Computed properties of Y2HfZrN2O4 (C2)

Y2HfZrN2O4 was derived from LaHfNO2 (I212121; itself a constructed crystal) by replacing 50% of the Hf by Zr in an ordered pattern, then replacing La by Y.

Structure relaxed by r2SCAN in our DFT code. Also run on that structure: the hybrid HSE06 (VASP). Relaxed separately: PBEsol (our DFT code).

Computing times, on virtual CPUs of a shared AMD EPYC server
Method | k-points | One run
r2SCAN (our DFT code) | 6×6×6 | 94 s on 1 CPU
PBEsol (our DFT code) | 6×6×6 | 63 s on 1 CPU
MS1 (VASP) | 6×6×6 | not given
HSE06 (VASP) | 3×3×3 | not given
DD-RSH-CAM+SOC (our DFT code) | 3×3×3 | 6.1 min on 2 CPUs
One run is the wall time to compute the 10-atom cell from scratch, at fixed geometry with those k-points, plus any analysis of its bands, orbitals and charges, which differs between methods. One run of DD-RSH-CAM+SOC (our DFT code) leaves out the run for its permittivity.

A machine-learned potential finds that this structure, once disturbed, distorts and gains at least 8 meV per atom. A static permittivity above about 25 can be sensitive to the pseudopotential for Hf. Programs then differ by 10 to 40%, and two that agree can share an error.

The crystal is monoclinic (C2). Its primitive cell in extended XYZ format, in Å:
10
Lattice="-2.8245 2.8854 4.0461 2.8241 -2.8854 4.0454 2.8245 2.8854 -4.0461" pbc="T T T"
N 2.851 1.419 3.406
N -0.027 1.419 4.685
O 0.639 0.118 1.996
O -0.64 3.003 2.05
O 2.842 1.415 0.587
O 2.806 -1.47 3.458
Y 4.029 -0.068 2.029
Y 1.62 2.818 2.016
Zr 1.412 0.093 4.046
Hf -1.412 2.793 4.046

At 0 K, r2SCAN finds no imaginary vibration at the zone centre, though the machine-learned potential MACE-MPA-0+D3(BJ) finds it unstable, with imaginary vibration in a supercell of 80 atoms (down to 84i cm⁻¹).

Property | Method and value
Band gap (eV) | r2SCAN gives 2.88, HSE06 gives 3.62, PBEsol gives 2.45
Formation energy (eV/atom) | r2SCAN gives −3.054, PBEsol gives −2.850
Volume per atom (Å³) | r2SCAN gives 13.19, PBEsol gives 12.97
Mean static permittivity | r2SCAN gives 49.4, PBEsol gives 39.8

In r2SCAN the gap is indirect; the conduction edge is mainly Zr d, Hf d and Y d.